Relaxed surfaces of Ba3Tc2O7 (I4/mmm)

Miller indices refer to the conventional cell with roughly a = 4.0 Å, c = 21.2 Å. A slab's termination, or an adsorbate's site, needn't be the most stable one. Unless it was free, the lattice is the bulk crystal's, which may come from another functional.

A (001) slab (6 Ba, 14 O and 4 Tc atoms), relaxed in r2SCAN:
24
Lattice="5.6999 0 0 0 5.6998 0 0 0 23.9374" pbc="T T F"
O 0 0 7.914
O 2.85 2.85 7.914
Ba 2.85 0 8.013
Ba 0 2.85 8.013
Tc 0 0 9.907
O 1.425 1.425 9.902
O 4.275 1.425 9.902
Tc 2.85 2.85 9.907
O 1.425 4.275 9.902
O 4.275 4.275 9.902
O 0 0 11.969
Ba 2.85 0 11.969
Ba 0 2.85 11.969
O 2.85 2.85 11.969
Tc 0 0 14.031
O 1.425 1.425 14.035
O 4.275 1.425 14.035
Tc 2.85 2.85 14.031
O 1.425 4.275 14.035
O 4.275 4.275 14.035
Ba 2.85 0 15.924
Ba 0 2.85 15.924
O 0 0 16.024
O 2.85 2.85 16.024
